Relaxed point defects in SnO2 (Pbcn)

Each is one defect in a periodic cell, named by the atoms that it adds and removes. Nearby atoms may have rearranged, and its site needn't be the most stable one. Unless it was free, the lattice is the bulk crystal's, which may come from another functional.

Sn in place of one O atom (O63Sn33, charge +3, atomic moments summing to 0.8 μB), loosely relaxed in r2SCAN:
96
Lattice="9.4267 5.7589 0 9.4267 -5.7589 0 0 5.7589 -10.5757" pbc="T T T"
Sn 7.129 2.862 -10.55
Sn 14.282 5.868 -10.517
O 8.43 1.528 -9.679
Sn 11.953 1.553 -9.678
O 3.335 4.515 -9.7
O 8.063 4.473 -9.681
O 8.349 7.362 -9.654
O 13.168 7.394 -9.694
O 8.066 10.186 -9.677
O 12.926 4.628 -9.598
O 15.356 3.151 -8.855
O 10.586 0.256 -8.824
O 10.755 3.011 -8.754
O 5.978 3.171 -8.829
O 5.769 6.046 -8.82
O 10.459 5.973 -8.84
O 15.312 6.081 -8.783
O 10.72 8.869 -8.801
Sn 4.736 1.837 -7.893
Sn 9.341 1.839 -7.865
Sn 7.054 4.72 -7.903
Sn 11.758 4.721 -7.905
Sn 16.487 4.692 -7.9
Sn 9.434 7.563 -7.902
Sn 14.246 1.842 -7.819
Sn 2.38 4.583 -7.844
O 8.397 0.203 -7.056
O 12.859 3.108 -7.058
O 17.542 3.1 -7.065
O 3.629 6.003 -7.065
O 13.076 6.001 -7.051
O 3.454 3.094 -6.967
O 8.116 3.153 -7.04
O 8.344 6.007 -7.026
O 5.773 1.525 -6.159
O 10.462 1.541 -6.172
O 6.015 4.424 -6.153
O 10.736 4.417 -6.165
O 15.429 4.385 -6.182
O 10.757 -1.349 -6.115
O 15.206 1.504 -6.113
O 10.457 7.311 -6.134
Sn 9.445 -0.001 -5.272
Sn 7.084 2.855 -5.304
Sn 11.771 2.862 -5.29
Sn 16.508 2.865 -5.292
Sn 4.674 5.726 -5.289
Sn 9.426 5.741 -5.274
Sn 14.131 5.733 -5.297
Sn 2.347 2.841 -5.211
O 8.373 -1.558 -4.45
O 3.371 1.264 -4.399
O 8.117 1.301 -4.419
O 12.796 1.288 -4.4
O 3.684 4.182 -4.381
O 8.37 4.192 -4.409
O 13.091 4.165 -4.42
O 8.144 7.094 -4.402
O 6.034 2.58 -3.576
O 5.763 -0.284 -3.543
O 10.478 -0.282 -3.5
O 15.184 -0.203 -3.516
O 10.685 2.608 -3.544
O 15.452 2.617 -3.537
O 10.479 5.476 -3.503
O 1.316 2.637 -3.41
Sn 9.317 -1.839 -2.695
Sn 7.042 1.021 -2.677
Sn 11.731 1.063 -2.659
Sn 16.53 1.06 -2.672
Sn 4.866 3.918 -2.732
Sn 9.397 3.886 -2.658
Sn 14.132 3.876 -2.682
Sn 2.371 0.971 -2.634
O 3.6 2.555 -1.912
O 8.258 -0.272 -1.767
O 8.109 2.589 -1.751
O 12.866 2.563 -1.758
O 8.29 5.444 -1.779
O 8.188 -3.195 -1.731
O 12.951 -0.385 -1.67
O 3.666 -0.314 -1.721
O 5.795 -1.667 -0.929
O 15.132 -1.552 -0.871
O 10.218 -1.52 -0.882
O 6.002 1.301 -0.862
O 10.755 1.276 -0.859
O 15.515 1.329 -0.902
O 10.405 4.131 -0.867
O 1.392 1.156 -0.8
Sn 12.074 -1.966 -0.636
Sn 4.866 -0.17 -0.02
Sn 9.297 0.086 -0.012
Sn 7.046 2.878 -0.01
Sn 11.778 2.866 -0.004
Sn 9.323 5.688 -0.049

Sn in place of one O atom (O63Sn33, charge +5, atomic moments summing to 0.8 μB), loosely relaxed in r2SCAN:
96
Lattice="9.4267 5.7589 0 9.4267 -5.7589 0 0 5.7589 -10.5757" pbc="T T T"
Sn 7.064 2.897 -10.565
O 3.797 7.506 -9.783
O 3.183 4.717 -9.67
O 8.377 7.352 -9.679
O 13.126 7.436 -9.684
O 8.147 10.222 -9.718
O 8.423 1.543 -9.646
O 8.101 4.423 -9.64
O 12.838 4.544 -9.625
Sn 11.596 0.885 -9.096
O 10.816 2.836 -8.86
O 15.474 3.202 -8.883
O 15.28 6.029 -8.865
O 5.968 3.166 -8.811
O 10.457 5.936 -8.809
O 5.744 6.072 -8.826
O 10.722 8.862 -8.805
Sn 4.806 1.748 -7.914
Sn 14.304 1.967 -7.9
Sn 11.795 4.744 -7.875
Sn 16.531 4.714 -7.943
Sn 6.995 4.774 -7.917
Sn 9.403 7.54 -7.903
Sn 9.193 2.001 -7.816
Sn 2.506 4.282 -7.711
O 3.451 6.062 -7.278
O 8.512 0.19 -7.159
O 12.831 3.086 -7.095
O 17.574 3.127 -7.065
O 8.031 3.262 -6.966
O 8.299 6.028 -7.021
O 13.126 5.968 -7.035
O 3.554 2.922 -6.833
O 10.458 1.554 -6.26
O 5.84 1.486 -6.168
O 10.696 4.384 -6.2
O 15.46 4.403 -6.213
O 5.911 4.457 -6.185
O 10.785 -1.403 -6.081
O 15.139 1.526 -6.146
O 10.467 7.286 -6.141
Sn 9.451 0.003 -5.286
Sn 14.084 -0.003 -5.263
Sn 11.776 2.869 -5.296
Sn 16.513 2.883 -5.307
Sn 9.396 5.745 -5.279
Sn 14.166 5.73 -5.272
Sn 6.979 2.916 -5.239
Sn 2.319 2.779 -5.104
O 8.102 1.324 -4.462
O 8.392 -1.558 -4.441
O 12.751 1.263 -4.445
O 3.644 4.18 -4.375
O 8.354 4.197 -4.422
O 13.098 4.165 -4.424
O 8.098 7.094 -4.42
O 3.388 1.235 -4.338
O 10.696 2.562 -3.57
O 15.426 2.646 -3.554
O 5.771 -0.283 -3.513
O 10.472 -0.302 -3.519
O 15.14 -0.219 -3.52
O 5.977 2.601 -3.515
O 10.479 5.462 -3.507
O 1.256 2.542 -3.361
Sn 9.338 -1.848 -2.662
Sn 7.088 1.02 -2.696
Sn 16.446 1.083 -2.703
Sn 4.752 3.936 -2.657
Sn 9.419 3.853 -2.71
Sn 14.118 3.892 -2.662
Sn 2.365 0.929 -2.595
Sn 11.745 0.999 -2.642
O 8.229 5.436 -1.905
O 3.486 2.546 -1.822
O 8.165 2.583 -1.785
O 12.838 2.58 -1.765
O 8.195 -3.23 -1.698
O 12.94 -0.386 -1.664
O 3.634 -0.321 -1.681
O 8.282 -0.304 -1.742
O 5.727 -1.611 -0.878
O 15.132 -1.552 -0.862
O 10.334 -1.547 -0.871
O 6.076 1.344 -0.917
O 10.714 1.311 -0.876
O 15.492 1.327 -0.889
O 10.392 4.244 -0.898
O 10.891 -4.541 -0.561
Sn 11.938 -2.47 -0.282
Sn 18.589 0.039 -0.229
Sn 4.865 0.012 -0.067
Sn 7.103 2.912 -0.06
Sn 11.72 2.895 -0.054
Sn 9.344 0.043 -0.001
Sn 14.154 0.087 -0.016

One O vacancy (O127Sn64, charge +2), relaxed in r2SCAN:
191
Lattice="-9.4267 0 10.5757 -9.4267 0 -10.5757 -9.4267 -11.5179 0" pbc="T T T"
O -15.467 -7.077 -9.688
O -10.724 -1.284 -9.736
O -17.526 -8.462 -8.794
O -13.05 -5.493 -8.824
O -12.823 -2.615 -8.83
Sn -11.759 -1.041 -7.954
Sn -18.929 -9.517 -7.858
Sn -16.469 -6.794 -7.92
Sn -14.122 -3.916 -7.942
O -19.711 -11.318 -7.205
O -10.685 -2.602 -7.057
O -15.402 -8.375 -7.044
O -15.194 -5.491 -7.043
O -17.783 -9.955 -6.223
O -17.541 -7.095 -6.187
O -12.799 -7.06 -6.178
O -13.091 -4.169 -6.177
O -12.75 -1.267 -6.171
O -8.039 -1.32 -6.18
Sn -23.552 -11.512 -5.291
Sn -18.811 -11.509 -5.304
Sn -16.47 -8.623 -5.287
Sn -14.113 -5.738 -5.292
Sn -11.762 -2.866 -5.295
Sn -7.072 -2.91 -5.22
O -20.185 -10.211 -4.466
O -15.462 -10.204 -4.423
O -19.884 -7.317 -4.403
O -15.159 -7.302 -4.42
O -10.451 -7.327 -4.41
O -15.447 -4.433 -4.417
O -10.741 -4.437 -4.414
O -15.15 -1.564 -4.422
O -10.412 -1.558 -4.439
O -5.74 -1.569 -4.409
O -17.564 -8.897 -3.552
O -17.557 -3.143 -3.562
O -22.295 -8.906 -3.507
O -12.86 -8.862 -3.549
O -17.766 -6.013 -3.546
O -13.055 -5.998 -3.531
O -8.353 -6.02 -3.518
O -12.833 -3.12 -3.537
O -8.15 -3.148 -3.499
O -8.331 -0.252 -3.546
O -3.65 -0.254 -3.536
O -13.054 -0.25 -3.53
Sn -21.185 -10.474 -2.657
Sn -11.831 -10.43 -2.691
Sn -14.141 -7.565 -2.653
Sn -16.492 -4.7 -2.664
Sn -14.125 -1.829 -2.653
Sn -16.481 -10.464 -2.646
Sn -18.833 -7.583 -2.648
Sn -9.428 -7.593 -2.645
Sn -11.767 -4.702 -2.646
Sn -7.073 -4.729 -2.613
Sn -9.421 -1.821 -2.643
Sn -4.707 -1.842 -2.64
O -20.121 -8.891 -1.778
O -15.408 -8.883 -1.768
O -19.912 -6.009 -1.762
O -15.219 -5.998 -1.772
O -15.435 -3.11 -1.766
O -10.704 -3.126 -1.756
O -5.994 -3.141 -1.752
O -15.211 -0.261 -1.756
O -10.484 -0.249 -1.765
O -5.766 -0.248 -1.76
O -10.683 -8.932 -1.734
O -10.504 -6.027 -1.744
O -22.222 -10.19 -0.889
O -17.51 -10.198 -0.883
O -12.763 -10.219 -0.857
O -8.412 -7.352 -0.861
O -22.54 -7.33 -0.873
O -17.806 -7.313 -0.883
O -13.112 -7.313 -0.881
O -8.096 -4.455 -0.856
O -17.524 -4.423 -0.892
O -12.815 -4.432 -0.889
O -13.125 -1.563 -0.867
O -8.387 -1.561 -0.88
O -3.674 -1.566 -0.876
O -17.882 -1.548 -0.903
Sn -23.549 -11.483 -0.021
Sn -18.839 -11.514 -0.002
Sn -21.184 -8.626 -0.015
Sn -16.483 -8.632 -0.005
Sn -11.786 -8.618 -0.005
Sn -23.556 -5.758 0.006
Sn -9.43 -5.764 0.007
Sn -18.837 -5.748 -0.007
Sn -14.163 -5.733 -0.03
Sn -11.78 -2.874 -0.001
Sn -7.063 -2.876 0.004
Sn -16.52 -2.85 -0.028
Sn -4.707 0 0.003
O -24.628 -9.966 0.898
O -10.34 -9.977 0.909
O -19.871 -9.946 0.867
O -15.146 -9.941 0.871
O -20.166 -7.056 0.869
O -15.46 -7.056 0.872
O -10.721 -7.113 0.916
O -19.847 -4.161 0.869
O -10.462 -4.204 0.882
O -5.731 -4.191 0.878
O -15.172 -4.146 0.878
O -10.755 -1.307 0.869
O -6.03 -1.311 0.88
O -15.546 -1.228 0.863
O -22.268 -8.375 1.74
O -17.562 -8.374 1.749
O -13.06 -5.513 1.712
O -22.511 -11.268 1.755
O -17.77 -11.257 1.753
O -13.031 -11.247 1.75
O -12.819 -8.401 1.766
O -17.754 -5.469 1.752
O -8.358 -5.534 1.766
O -12.872 -2.619 1.753
O -8.134 -2.628 1.758
O -17.576 -2.527 1.771
Sn -23.547 -9.665 2.63
Sn -18.844 -9.682 2.634
Sn -14.137 -9.684 2.648
Sn -21.195 -6.796 2.633
Sn -16.494 -6.809 2.643
Sn -14.089 -3.983 2.638
Sn -18.843 -3.92 2.65
Sn -9.42 -3.927 2.641
Sn -11.776 -1.045 2.636
Sn -7.064 -1.041 2.642
Sn -11.809 -6.779 2.652
Sn -16.292 -1.224 2.736
O -24.646 -11.261 3.523
O -19.925 -11.257 3.518
O -15.191 -11.266 3.524
O -20.128 -8.375 3.515
O -15.423 -8.388 3.533
O -19.91 -5.496 3.527
O -15.194 -5.525 3.526
O -10.502 -5.502 3.527
O -10.719 -2.631 3.515
O -5.973 -2.612 3.518
O -10.76 -8.321 3.59
O -15.352 -2.732 3.611
O -13.084 -9.951 4.403
O -22.543 -9.949 4.4
O -17.825 -9.946 4.408
O -17.516 -7.068 4.417
O -12.84 -7.067 4.41
O -17.812 -4.183 4.416
O -13.087 -4.231 4.409
O -8.384 -4.2 4.398
O -12.824 -1.316 4.396
O -8.087 -1.309 4.408
Sn -23.552 -11.513 5.296
Sn -18.853 -11.513 5.273
Sn -21.201 -8.627 5.263
Sn -16.497 -8.645 5.293
Sn -11.83 -8.603 5.337
Sn -18.847 -5.759 5.292
Sn -14.155 -5.766 5.303
Sn -9.424 -5.754 5.283
Sn -11.789 -2.89 5.272
Sn -7.048 -2.879 5.263
O -20.192 -10.195 6.144
O -10.456 -1.572 6.122
O -15.466 -10.211 6.165
O -15.172 -7.34 6.181
O -15.467 -4.466 6.198
O -10.745 -4.441 6.163
O -12.854 -3.138 7.037
O -17.57 -8.911 7.067
O -13.071 -6.03 7.05
O -8.371 -0.259 7.051
Sn -16.492 -10.493 7.927
Sn -14.149 -7.597 7.947
Sn -11.781 -4.725 7.92
Sn -9.439 -1.879 7.865
O -10.584 -0.29 8.684
O -15.434 -8.917 8.829
O -15.223 -6.035 8.842
O -10.71 -3.142 8.803
O -12.805 -4.454 9.689
O -17.498 -10.278 9.778
Sn -19.017 -11.49 10.36
Sn -16.483 -8.627 10.569
Sn -11.78 -2.894 10.559
